Relaxed structures: Pt3Cd on amorphous Al2O3

The learned potential PET-MAD made the oxide and the electrode by melting and quenching. DFT then relaxed the atoms toward forces of 0.1 eV/Å.

A periodic stack of oxide and electrode (Al58Cd18O87Pt55), relaxed in r2SCAN:
218
Lattice="10.5 0 0 0 10.5 0 0 0 28.3947" pbc="T T T"
O 1.308 6.713 0.205
O 9.303 2.47 0.284
Al 2.075 3.075 0.305
O 6.883 6.726 0.5
O 9.341 8.386 0.456
Al 8.801 10.163 0.489
O 3.736 2.429 0.609
O 9.54 5.879 0.557
Al 5.163 1.318 0.727
O 0.73 4.021 1.066
O 1.361 1.364 1.19
Al 5.601 5.731 1.222
Al 7.987 7.724 1.386
O 2.82 9.169 1.383
O 3.968 6.34 1.477
Al 0.472 5.685 1.648
O 7.379 9.332 1.573
Al 9.482 2.311 2.037
O 8.989 0.598 2.051
O 6.111 1.252 2.243
O 8.194 3.378 2.675
O 6.22 5.023 2.692
Al 7.326 0.014 2.863
Al 1.315 1.067 2.885
O 1.56 6.396 2.876
O 7.907 7.011 3.011
Al 2.616 9.452 3.006
Al 3.277 6.562 3.059
Al 8.1 5.132 3.226
Al 6.761 2.5 3.332
O 9.895 5.425 3.295
O 0.278 2.373 3.411
O 0.864 9.889 3.42
O 2.957 0.663 3.532
O 3.304 8.136 3.933
O 3.728 5.206 4.048
O 7.667 1.228 4.229
O 6.51 9.391 4.157
Al 5.545 4.893 4.446
Al 0.587 6.194 4.363
Al 7.049 7.705 4.37
O 5.598 3.095 4.454
O 7.555 4.857 4.91
O 5.698 6.694 4.86
Al 0.601 3.093 5.042
Al 0.544 9.469 5.116
O 0.839 7.722 5.245
Al 3.021 0.908 5.323
O 1.276 4.792 5.294
O 1.981 2.239 5.648
O 4.739 0.979 5.726
Al 3.067 5.005 5.704
Al 2.934 8.266 5.703
Al 5.797 10.061 5.694
Al 8.341 1.311 5.842
O 9.54 2.786 5.848
O 8.065 7.799 5.803
O 2.175 9.876 5.831
O 9.681 10.293 5.884
Al 5.326 2.697 6.297
Al 8.283 4.023 6.278
O 4.669 4.43 6.251
O 4.69 8.775 6.283
O 3.29 6.666 6.375
Al 5.074 7.02 6.499
O 7.175 2.641 6.632
O 7.276 10.453 6.624
Al 8.549 9.234 6.778
O 8.796 5.224 7.42
Al 8.035 6.787 7.364
O 6.31 6.598 7.61
O 8.867 8.166 8.097
Cd 1.607 2.405 8.53
Pt 4.29 2.285 8.712
Cd 6.906 2.319 9.06
Cd 5.394 5.207 9.068
Cd 4.074 10.027 9.073
Pt 2.828 4.682 9.657
Cd 9.74 5.176 9.729
Pt 3.801 7.523 10.121
Cd 9.832 8.567 10.094
Pt 0.295 0.678 10.25
Pt 8.085 0.274 10.439
Pt 9.11 2.628 10.559
Pt 1.336 6.65 10.63
Pt 6.151 8.745 10.725
Pt 5.528 0.809 11.043
Pt 2.859 1.233 11.008
Pt 7.204 4.368 11.004
Pt 1.952 9.238 10.973
Pt 1.067 3.28 11.146
Pt 4.74 3.358 11.173
Pt 7.899 6.877 11.288
Pt 5.25 6.108 11.741
Pt 2.847 4.799 12.467
Pt 9.455 4.35 12.579
Pt 8.253 9.291 12.558
Cd 10.289 7.095 12.767
Cd 0.365 0.59 12.942
Pt 2.874 7.503 12.884
Pt 3.293 10.084 13.176
Cd 6.609 2.997 13.334
Pt 3.708 2.256 13.375
Cd 5.723 8.201 13.431
Pt 6.006 0.382 13.61
Pt 7.234 5.674 13.659
Pt 1.194 3.191 13.822
Pt 4.5 5.696 14.337
Pt 8.642 0.36 14.678
Pt 1.756 5.824 14.69
Pt 9.197 2.99 14.819
Pt 8.7 8.152 14.851
Cd 1.035 8.62 14.913
Pt 9.58 5.629 15.01
Pt 3.751 8.426 15.482
Pt 3.7 0.673 15.579
Pt 0.788 1.177 15.597
Pt 4.355 3.301 15.717
Pt 6.54 1.75 15.88
Pt 6.939 4.352 15.886
Pt 6.293 9.576 15.902
Pt 6.266 6.922 15.956
Pt 1.734 3.733 16.354
Pt 3.526 5.944 16.785
Pt 9.081 1.661 17.059
Cd 9.503 9.525 17.089
Pt 0.886 6.537 17.208
Pt 8.74 6.953 17.246
Pt 1.911 9.859 17.192
Cd 9.607 4.391 17.559
Pt 3.128 1.964 17.855
Pt 4.528 10.065 18.016
Pt 6.604 8.277 18.243
Pt 7.094 0.331 18.264
Pt 7.155 3.04 18.282
Pt 4.704 4.056 18.299
Pt 6.731 5.672 18.367
Pt 0.696 2.244 18.602
Cd 3.202 7.777 18.697
Cd 2.083 4.659 18.998
Pt 0.549 8.627 19.126
Cd 5.135 1.667 19.712
Cd 2.196 0.202 19.797
Cd 9.409 0.315 19.858
Pt 9.239 3.07 19.994
O 2.517 6.301 20.642
Al 6.953 5.892 20.704
O 10.147 7.685 20.983
O 6.423 2.099 21.437
O 5.432 5.042 21.428
O 7.199 7.53 21.47
Al 1.081 6.883 21.623
O 7.89 4.715 21.746
Al 3.89 5.871 21.695
O 8.367 10.007 21.847
Al 8.825 8.283 21.998
Al 9.584 4.213 22.132
Al 6.406 3.699 22.238
Al 7.121 0.677 22.296
O 0.465 5.326 22.374
O 4.384 7.396 22.488
Al 5.939 8.192 22.601
O 5.726 9.99 22.797
O 1.634 7.775 23.049
O 3.057 5.29 23.121
O 4.752 2.114 23.612
O 7.502 1.702 23.663
O 9.691 3.58 23.745
O 9.293 7.771 23.685
Al 1.477 4.903 23.848
Al 4.746 0.348 24.042
O 6.311 4.179 23.969
Al 3.125 7.016 23.955
O 6.699 7.458 23.999
O 3.051 0.706 24.648
Al 8.761 2.424 24.621
O 1.858 3.327 24.636
Al 6.182 5.827 24.6
Al 0.383 7.659 24.562
Al 3.409 2.496 24.741
Al 6.093 2.472 24.931
O 3.571 8.626 24.935
O 1.558 6.313 24.953
O 4.553 6.302 25.108
O 0.712 9.391 25.139
Al 8.122 7.772 25.211
O 5.771 0.622 25.439
O 10.076 1.479 25.385
Al 2.375 9.819 25.455
O 8.264 9.582 25.592
O 7.592 2.659 25.928
Al 0.666 2.848 25.903
O 4.559 3.072 25.948
O 7.368 6.133 25.898
Al 9.84 10.276 25.92
Al 4.697 7.761 26.062
O 9.788 7.421 26.176
O 6.179 8.482 26.481
O 10.399 4.177 26.614
Al 6.71 10.133 26.563
O 1.628 2.122 27.192
O 2.436 10.017 27.212
Al 7.046 5.6 27.504
O 3.752 7.629 27.542
Al 7.699 2.433 27.708
Al 4.548 3.522 27.68
O 10.233 10.403 27.663
O 7.685 0.53 27.762
O 7.939 4.239 27.937
O 2.941 4.497 27.915
Al 10.236 7.19 27.865
Al 1.281 0.59 28.018
O 5.396 5.074 27.971
O 6.004 2.508 28.166
Al 9.697 4.182 28.182
Al 2.969 6.217 28.296
Al 3.646 9.262 28.3
O 5.008 10.31 28.277

A periodic stack of oxide and electrode (Al58Cd18O87Pt55), relaxed in r2SCAN:
218
Lattice="10.5 0 0 0 10.5 0 0 0 27.9213" pbc="T T T"
O 9.913 0.848 0.052
O 2.325 1.626 0.331
O 7.15 2.416 0.315
O 6.847 7.472 0.583
Al 8.262 1.13 0.845
O 2.183 9.641 0.806
Al 2.147 7.788 0.943
Al 0.313 9.817 0.997
O 5.096 3.52 1.117
O 4.083 7.827 1.102
O 0.192 3.116 1.172
Al 6.879 4.115 1.155
Al 1.401 4.608 1.354
O 0.449 8.159 1.746
Al 2.389 0.66 1.771
O 2.212 6.24 1.829
O 10.343 5.311 2.073
O 6.427 5.532 2.273
Al 9.642 3.737 2.408
Al 7.156 7.127 2.367
O 0.784 0.399 2.483
O 8.558 0.695 2.462
Al 4.093 3.211 2.546
O 7.908 3.705 2.525
O 2.557 3.993 2.572
O 3.671 1.43 2.816
Al 4.392 7.924 2.847
Al 10.45 6.884 2.852
O 6.107 8.343 3.124
O 8.712 7.242 3.206
Al 9.922 0.978 3.475
Al 2.538 5.563 3.594
O 3.62 9.296 3.69
O 10.018 2.744 3.818
Al 6.731 4.489 3.85
O 4.045 6.546 3.924
O 5.02 3.741 3.969
O 1.14 6.561 4.146
Al 4.215 0.439 4.157
O 5.964 0.372 4.578
Al 6.377 9.134 4.728
O 6.766 6.096 4.791
O 9.236 5.23 4.911
O 7.439 3.229 5.027
O 9.758 0.264 5.073
O 2.49 4.465 5.051
Al 8.469 6.818 5.072
Al 9.183 3.568 5.18
Al 5.155 6.52 5.419
O 7.841 8.645 5.462
Al 6.612 1.794 5.617
Al 3.391 8.935 5.581
O 3.392 0.216 5.712
Al 4.04 3.768 5.741
O 5.079 8.303 5.666
O 9.969 7.637 5.805
Al 1.003 6.806 5.926
Al 9.431 9.26 6.072
O 5.034 2.283 6.19
O 2.258 7.934 6.29
O 10.275 2.822 6.412
Al 1.372 3.84 6.376
O 4.724 5.216 6.454
O 7.799 1.214 6.749
Al 9.581 1.175 6.706
O 2.718 2.798 6.766
O 0.873 5.392 6.963
Al 3.72 1.367 7.083
O 10.053 10.172 7.458
Pt 7.636 7.376 8.097
Cd 6.577 0.371 8.517
Pt 5.4 5.87 8.458
Cd 8.288 4.594 8.888
Pt 0.911 5.111 9.135
Pt 3.023 7.094 9.125
Pt 3.934 0.375 9.174
Cd 1.024 9.387 9.217
Cd 1.802 2.066 9.332
Pt 5.458 8.459 9.396
Pt 9.818 7.18 9.599
Pt 3.416 4.489 9.739
Pt 7.923 9.241 10.239
Pt 10.018 3.118 10.334
Pt 7.557 1.943 10.528
Pt 5.894 4.016 10.543
Pt 7.28 6.473 10.515
Pt 9.913 0.464 10.902
Pt 3.376 9.083 10.953
Pt 3.893 2.287 11.148
Pt 4.665 6.465 11.19
Pt 5.673 0.19 11.323
Pt 1.485 7.22 11.286
Pt 1.43 4.586 11.612
Pt 9.185 5.247 12.021
Pt 1.327 1.921 12.096
Pt 9.552 8.147 12.061
Cd 6.357 8.206 12.509
Pt 1.283 9.765 12.522
Pt 8.929 2.599 12.689
Pt 6.547 5.395 12.792
Cd 6.022 2.588 13.021
Cd 8.231 10.424 13
Pt 3.196 6.102 13.256
Pt 3.429 0.807 13.393
Pt 3.158 3.461 13.447
Pt 3.637 8.667 13.468
Pt 0.573 6.524 13.696
Pt 0.329 3.785 14.087
Pt 8.408 6.838 14.119
Pt 5.772 10.332 14.168
Pt 10.441 1.066 14.35
Pt 10.181 8.962 14.619
Pt 7.992 4.173 14.677
Pt 5.015 4.801 14.905
Pt 7.569 1.559 15.274
Cd 5.258 7.516 15.384
Pt 2.328 5.083 15.544
Pt 4.835 2.1 15.598
Pt 7.621 8.984 15.611
Cd 2.005 7.835 15.726
Pt 3.594 10.058 15.736
Cd 2.1 2.214 15.803
Cd 10.137 5.648 16.069
Pt 9.826 2.665 16.458
Pt 7.598 6.304 16.628
Pt 0.925 10.324 16.612
Pt 6.573 3.788 16.922
Pt 5.982 0.026 17.098
Pt 9.698 8.21 17.315
Cd 8.761 0.327 17.431
Pt 3.781 3.893 17.48
Pt 5.255 6.081 17.768
Pt 1.08 4.229 17.883
Pt 4.358 8.561 17.947
Pt 2.723 6.393 18.043
Pt 3.376 0.62 18.154
Cd 8.761 4.256 18.421
Cd 7.089 8.255 18.534
Cd 0.912 1.688 18.671
Cd 5.521 2.202 18.756
Cd 1.707 8.879 18.816
Cd 0.145 6.45 19.118
Al 3.339 0.466 20.613
O 4.731 1.774 20.893
O 7.764 8.387 20.857
O 7.565 0.846 21.022
O 2.13 9.693 20.996
O 10.041 3.243 21.186
O 9.992 0.521 21.287
O 4.716 4.372 21.335
O 2.299 1.942 21.365
Al 8.944 1.95 21.544
Al 8.617 9.786 21.521
O 4.756 9.939 21.588
Al 5.922 0.791 21.709
Al 3.74 3.02 21.742
Al 0.75 9.976 21.949
Al 1.078 3.093 21.988
O 5.552 7.137 22.045
Al 7.372 7.122 21.969
O 7.326 5.286 22.285
O 10.068 8.703 22.269
O 2.269 4.338 22.371
Al 5.51 5.395 22.365
Al 4.653 8.55 22.62
O 8.394 2.515 23.179
O 6.128 1.371 23.325
O 8.24 10.085 23.265
Al 8.222 4.281 23.488
O 3.97 2.853 23.596
O 7.974 7.448 23.584
O 0.692 2.691 23.733
O 3.234 8.509 23.736
O 1.102 10.415 23.674
Al 3.255 4.446 23.818
Al 9.276 8.656 23.9
O 4.808 5.346 24.051
O 5.611 8.902 24.107
Al 7.751 1.049 24.189
O 9.643 4.917 24.332
Al 1.75 9.009 24.533
Al 0.464 1.232 24.676
Al 5.104 1.936 24.677
O 0.291 8.078 24.838
Al 0.556 4.049 24.855
Al 6.928 8.067 24.878
O 7.327 4.377 25.05
O 2.127 4.908 25.115
O 9.347 0.799 25.245
Al 4.199 9.363 25.153
O 4.046 0.644 25.252
O 6.626 1.065 25.636
Al 5.683 5.04 25.634
O 8.307 8.885 25.599
O 6.562 6.722 25.987
O 2.576 9.435 26.031
O 1.461 1.531 26.062
O 5.114 3.311 26.068
Al 8.813 4.613 26.12
O 10.205 3.506 26.352
Al 0.152 7.55 26.535
O 5.264 8.926 26.611
O 9.372 6.343 26.672
Al 9.06 10.188 26.664
Al 2.915 0.656 26.767
Al 2.644 5.513 26.763
O 4.381 5.965 26.831
Al 6.089 10.487 26.935
O 1.715 7.004 27.203
Al 7.768 6.628 27.304
O 10.224 9.017 27.368
Al 0.799 2.466 27.554
Al 5.438 2.499 27.631
O 7.61 4.891 27.619
Al 5.159 7.445 27.644
O 4.749 0.886 27.678
O 1.95 4.222 27.658
O 7.608 10.293 27.773

A periodic stack of oxide and electrode (Al58Cd18O87Pt55), relaxed in r2SCAN:
218
Lattice="10.5 0 0 0 10.5 0 0 0 28.567" pbc="T T T"
O 8.355 8.16 0.044
O 0.636 0.439 0.25
O 6.089 10.306 0.262
O 8.281 1.647 0.411
O 5.764 7.178 0.423
Al 6.673 8.645 0.639
Al 6.517 5.631 0.661
Al 9.439 6.94 0.753
Al 9.807 1.184 1.104
Al 3.442 5.791 1.242
Al 2.118 1.171 1.263
O 4.99 4.78 1.341
Al 1.951 8.482 1.444
O 8.064 6.112 1.624
Al 7.112 0.662 1.678
O 0.448 7.403 1.713
O 3.132 2.518 1.964
O 6.001 1.925 2.124
O 3.251 7.417 2.164
O 2.245 10.097 2.224
O 0.592 1.855 2.292
Al 4.841 3.162 2.277
O 2.139 5.003 2.266
O 6.963 9.344 2.266
O 8.875 0.573 2.499
Al 0.968 6.142 2.979
Al 2.404 3.414 3.343
Al 8.192 5.765 3.327
O 9.945 5.366 3.482
Al 10.052 1.157 3.636
O 4.13 3.887 3.799
O 7.269 4.397 3.846
Al 6.922 8.852 3.94
Al 2.216 0.027 3.952
Al 3.605 7.639 3.978
O 1.633 7.203 4.234
O 8.025 7.357 4.162
O 5.44 7.884 4.26
O 2.608 1.696 4.394
O 0.499 10.382 4.501
O 9.664 2.476 4.681
O 1.375 4.202 4.653
O 3.267 9.316 4.667
Al 10.073 4.214 4.896
O 7.229 10.266 4.921
Al 4.357 4.647 5.35
O 3.844 6.34 5.25
O 5.415 2.154 5.551
Al 7.234 4.082 5.568
Al 3.72 1.946 5.772
O 8.753 5.226 5.826
Al 8.482 7.035 5.851
Al 5.447 7.052 5.894
Al 1.161 7.303 5.92
Al 6.677 1.017 6.028
O 5.886 5.163 6.091
O 9.967 7.975 6.071
Al 0.114 9.698 6.149
O 7.78 2.534 6.412
O 3.303 3.619 6.42
Al 9.521 2.124 6.496
Al 1.653 4.234 6.452
Al 3.36 9.433 6.485
O 7.035 7.629 6.665
O 1.669 8.861 6.666
O 0.124 3.467 6.776
O 3.399 0.622 6.858
O 1.453 5.914 6.901
O 9.905 0.516 6.962
O 4.657 8.343 6.965
O 6.254 0.108 7.481
Al 6.226 8.886 7.802
Cd 4.537 1.158 8.779
Cd 1.58 6.692 8.974
Cd 7.63 4.272 9.591
Cd 4.657 4.781 9.561
Cd 9.268 7.793 9.78
Cd 0.033 0.125 9.968
Pt 6.44 7.821 9.98
Pt 3.788 7.881 10.229
Cd 0.252 3.079 10.257
Pt 7.894 10.016 10.355
Pt 2.698 10.395 10.517
Pt 2.903 2.693 10.685
Pt 8.309 2.048 10.807
Pt 5.637 2.589 10.782
Pt 5.294 10.055 10.925
Pt 10.476 5.645 10.969
Pt 2.689 5.576 11.184
Pt 1.218 8.256 11.159
Pt 7.819 6.119 11.478
Pt 5.238 6.261 11.898
Pt 1.323 1.175 12.377
Pt 9.349 0 12.617
Pt 6.74 1.02 12.742
Pt 4.041 1.105 12.723
Pt 6.831 4.077 12.849
Pt 9.465 7.801 12.803
Cd 6.888 8.767 12.847
Pt 1.346 3.86 12.872
Pt 4.092 3.953 12.886
Cd 3.633 8.647 12.859
Pt 9.273 2.608 13.171
Pt 9.381 5.157 13.346
Pt 1.406 6.553 13.306
Pt 0.96 9.23 13.746
Pt 7.55 6.732 14.479
Pt 5.519 2.496 14.622
Cd 4.975 5.955 14.627
Pt 0.316 1.168 14.82
Pt 2.788 2.49 14.885
Cd 8.187 0.523 15.026
Pt 3.037 10.394 15.002
Pt 2.49 5.041 15.233
Pt 2.618 7.75 15.318
Pt 0.021 3.974 15.413
Pt 7.614 4.082 15.52
Cd 10.229 6.907 15.521
Cd 5.674 9.771 15.7
Pt 8.068 8.602 16.332
Pt 5.12 4.029 16.725
Cd 0.616 9.625 16.753
Pt 6.713 1.763 16.904
Pt 4.077 1.38 17.012
Pt 9.365 2.17 16.984
Pt 1.467 1.785 17.114
Cd 6.62 6.387 17.119
Pt 3.729 6.366 17.237
Pt 3.514 9.172 17.351
Pt 9.06 4.925 17.521
Pt 1.135 5.484 17.616
Pt 9.752 7.63 18.155
Pt 2.993 3.537 18.274
Cd 8.537 0.11 18.428
Pt 5.546 10.34 18.667
Pt 7.899 2.866 19.134
Pt 4.86 7.786 19.104
Pt 5.325 2.496 19.195
Cd 0.334 3.063 19.241
Cd 1.748 8.133 19.223
Pt 7.375 8.382 19.217
Pt 5.02 5.139 19.271
Pt 7.648 5.575 19.571
Pt 2.468 5.554 19.891
Pt 10.319 5.645 19.945
Al 8.384 9.475 21.245
O 9.473 0.454 21.283
O 2.167 9.259 21.342
Al 8.141 1.749 21.397
O 10.079 8.635 21.355
O 6.795 5.713 21.647
O 7.115 0.201 21.816
O 2.98 6.237 21.82
O 4.535 1.006 21.884
O 1.256 1.459 21.915
Al 0.578 10.081 21.863
O 6.894 3.04 21.988
O 9.551 5.695 21.992
Al 3.202 8.021 22.045
O 5.012 8.448 21.976
O 9.251 3.042 22.132
O 3.499 3.279 22.231
Al 8.046 4.498 22.201
Al 5.236 2.659 22.255
Al 6.369 7.266 22.308
Al 2.931 1.544 22.354
Al 9.535 7.409 22.422
Al 5.55 10.144 22.391
O 7.899 8.15 22.498
Al 0.292 2.688 22.811
Al 2.724 4.782 22.801
O 1.033 4.313 23.185
O 0.662 9.767 23.644
O 2.918 7.829 23.802
Al 10.164 5.354 23.945
O 0.014 7.121 23.893
O 2.854 1.016 24.041
O 8.292 5.057 23.962
O 5.884 6.912 24.026
O 5.271 2.514 24.059
O 5.306 10.138 24.139
O 3.666 5.105 24.324
O 0.21 2.062 24.449
Al 4.159 6.813 24.624
Al 1.294 8.216 24.654
Al 1.302 0.5 24.78
Al 4.428 1.136 24.916
Al 7.068 5.893 24.989
Al 4.73 3.831 25.15
O 10.418 4.822 25.674
Al 5.45 9.239 25.703
O 5.94 4.859 25.75
O 1.866 9.521 25.794
O 3.728 2.633 25.962
Al 0.103 2.928 26.045
O 1.692 6.888 26.04
O 4.322 7.814 26.113
O 8.232 6.518 26.209
O 7.009 8.943 26.265
O 4.651 0.15 26.413
O 1.134 1.281 26.488
O 9.995 9.09 26.726
O 9.009 3.169 26.823
Al 8.478 8.275 26.794
Al 8.929 5.032 26.998
Al 2.511 2.275 27.115
Al 1.193 5.49 27.089
Al 2.861 7.639 27.147
O 1.444 3.68 27.21
Al 0.919 9.929 27.294
O 5.978 2.314 27.567
Al 5.05 0.927 27.939
Al 7.567 2.825 27.858
O 10.156 5.842 28.083
O 7.519 4.61 28.17
O 2.725 6.116 28.196
O 2.106 8.788 28.287
O 3.246 1.271 28.376

A periodic stack of oxide and electrode (Al58Cd18O87Pt55), relaxed in r2SCAN:
218
Lattice="10.5 0 0 0 10.5 0 0 0 27.6954" pbc="T T T"
Al 4.682 5.303 0.223
O 7.681 3.283 0.438
Al 7.412 7.165 0.459
O 7.837 0.697 0.676
O 4.955 3.57 0.751
O 5.645 6.691 0.77
O 3.627 8.66 0.757
O 2.952 5.464 0.902
Al 1.957 7.721 1.142
O 4.188 0.955 1.301
O 0.417 6.521 1.292
O 6.736 8.863 1.433
Al 2.614 10.452 1.4
Al 0.405 2.313 1.463
Al 6.449 3.375 1.763
O 1.34 3.725 1.821
Al 5.074 8.137 1.868
O 1.337 9.26 1.889
O 8.266 7.012 2.046
O 1.708 1.306 2.133
Al 8.185 0.988 2.431
Al 1.954 5.32 2.442
O 9.119 9.979 2.538
O 6.528 1.778 2.605
O 9.54 2.174 2.559
Al 9.837 6.499 2.69
O 2.543 7.026 2.73
O 6.503 4.676 2.85
Al 8.033 8.644 2.781
Al 5.007 0.886 2.942
O 4.762 9.606 2.983
Al 2.384 2.734 3.124
Al 0.372 9.368 3.432
O 3.08 4.372 3.505
O 0.392 5.456 3.646
O 5.094 7.224 3.614
O 3.823 1.887 3.797
O 9.741 7.943 3.759
Al 6.27 5.83 4.109
Al 10.071 1.789 4.233
Al 3.138 7.566 4.317
O 1.11 2.613 4.373
O 7.278 8.806 4.408
O 8.312 1.233 4.546
O 1.814 8.827 4.478
O 0.021 0.105 4.646
Al 5.505 9.161 4.578
O 5.582 0.488 4.935
O 7.719 6.274 4.969
Al 3.594 4.7 5.157
Al 8.733 7.632 5.269
Al 0.773 5.608 5.352
O 2.532 6.127 5.39
O 5.315 5.02 5.472
O 4.05 8.702 5.533
Al 4.117 1.755 5.575
Al 6.945 1.554 5.689
Al 9.221 0.229 5.936
Al 2.49 9.589 5.924
O 2.65 0.847 6.135
Al 1.506 2.438 6.109
O 3.101 3.279 6.053
O 10.243 6.795 6.101
O 10.196 1.835 6.332
O 7.846 3.343 6.262
O 5.55 2.457 6.364
O 0.522 4.187 6.466
O 9.251 8.999 6.452
Al 6.253 4.075 6.726
O 7.751 0.577 6.961
Al 9.437 3.355 7.081
Al 0.086 8.06 7.297
O 1.633 8.872 7.275
Cd 1.107 5.273 8.461
Cd 7.998 9.277 8.474
Cd 7.232 1.82 8.847
Pt 6.113 4.572 9.155
Pt 8.852 4.68 9.167
Cd 2.599 8.418 9.258
Pt 9.954 2.083 9.362
Pt 2.166 2.151 9.43
Pt 10.007 7.345 9.519
Pt 5.449 9.152 9.529
Pt 7.369 6.94 9.636
Pt 4.782 2.357 9.793
Pt 3.391 4.544 9.796
Pt 4.743 6.725 10.12
Pt 0.833 0.072 10.49
Pt 3.536 0.205 10.661
Pt 8.688 0.186 10.707
Pt 0.668 3.929 10.752
Pt 1.666 6.427 11
Pt 6.189 0.555 11.243
Cd 8.173 3.181 11.324
Pt 9.49 5.762 11.765
Pt 7.349 8.484 11.832
Pt 6.714 5.588 11.927
Pt 10.009 8.68 11.978
Pt 4.747 8.632 12.075
Pt 2.112 8.84 12.1
Pt 2.166 2.14 12.163
Cd 5.346 3.112 12.37
Cd 3.906 5.784 12.595
Cd 10.221 1.15 12.818
Pt 1.169 4.807 13.18
Pt 3.425 0.193 13.48
Pt 7.481 1.771 13.522
Pt 8.731 7.138 13.876
Pt 0.864 7.411 13.943
Pt 8.408 9.828 13.853
Cd 8.908 4.223 14.008
Pt 3.302 3.561 14.077
Pt 6.019 7.074 14.077
Pt 3.422 7.974 14.344
Pt 5.73 9.752 14.343
Pt 1.564 1.543 14.783
Pt 5.096 1.812 14.943
Pt 9.427 1.785 15.485
Pt 2.475 5.79 15.548
Cd 0.167 9.566 15.507
Pt 5.075 4.911 15.565
Pt 0.688 3.771 15.706
Pt 7.614 5.76 15.897
Pt 7.138 3.136 16.006
Pt 10.29 6.24 16.111
Pt 7.661 8.399 16.052
Pt 7.214 0.48 16.177
Cd 3.197 10.324 16.17
Cd 4.953 7.666 16.609
Pt 3.289 2.848 16.671
Pt 9.163 4.182 17.523
Cd 1.807 7.331 17.81
Pt 5.185 1.041 17.888
Pt 10.489 1.774 17.91
Pt 3.822 5.481 17.914
Pt 9.066 9.914 17.85
Pt 6.533 4.842 18.141
Pt 1.155 9.883 18.098
Cd 8.507 7.007 18.308
Pt 6.5 9.286 18.302
Cd 1.419 4.158 18.401
Pt 3.776 9.266 18.551
Cd 7.743 1.938 18.678
Pt 2.671 1.511 18.791
Cd 4.658 3.322 19.245
Cd 5.455 7.051 19.563
O 9.299 6.289 20.244
O 2.679 0.729 20.893
O 10.357 0.697 20.867
O 7.68 1.923 21.106
O 1.204 8.441 21.133
Al 10.184 7.447 21.246
Al 1.222 10.252 21.241
Al 8.937 4.923 21.296
O 10.014 3.512 21.631
Al 9.325 1.763 21.657
O 4.824 3.031 21.713
O 7.296 4.493 21.807
O 0.874 6.052 21.857
Al 3.336 1.926 21.952
Al 6.586 2.873 22.061
O 6.31 7.421 22.066
O 9.118 8.518 22.099
O 2.446 3.475 22.239
Al 2.156 7.365 22.315
Al 0.93 4.333 22.392
O 3.478 6.097 22.418
Al 4.028 4.415 22.726
O 3.58 8.558 22.658
O 9.009 5.871 22.866
Al 7.614 8.444 22.894
Al 7.181 5.937 23.004
Al 4.768 7.228 23.062
O 1.415 10.456 23.069
O 9.167 1.116 23.406
O 5.571 5.336 23.423
O 3.844 1.037 23.462
O 6.463 2.083 23.703
Al 3.047 9.922 23.652
O 1.226 7.59 23.834
Al 10.352 6.395 23.995
O 6.921 9.675 23.953
O 0.465 4.672 24.075
Al 0.203 0.617 24.178
O 7.49 7.238 24.241
Al 7.586 0.794 24.277
O 4.152 3.716 24.359
Al 4.826 2.113 24.572
O 4.988 7.254 24.862
O 0.775 2.085 25.064
Al 4.965 5.308 25.169
O 2.88 9.199 25.24
Al 6.452 8.27 25.349
Al 0.042 3.668 25.464
Al 1.104 8.408 25.508
O 10.126 7.126 25.562
O 0.418 10.127 25.605
O 8.851 3.4 25.906
O 7.831 0.73 25.992
O 4.886 1.643 26.199
O 6.24 5.022 26.348
O 3.7 5.217 26.387
O 5.487 9.495 26.481
Al 1.24 1.174 26.586
O 0.672 4.773 26.732
O 7.591 8.331 26.781
Al 3.745 9.445 26.764
Al 7.821 4.515 26.858
O 1.433 7.668 27.107
Al 8.5 1.897 27.189
O 2.464 2.688 27.177
Al 10.437 6.419 27.179
O 2.466 0.126 27.317
Al 2.319 4.464 27.261
Al 7.049 9.957 27.38
O 8.635 5.942 27.454
O 10.333 1.776 27.581
Al 4.127 2.148 27.656
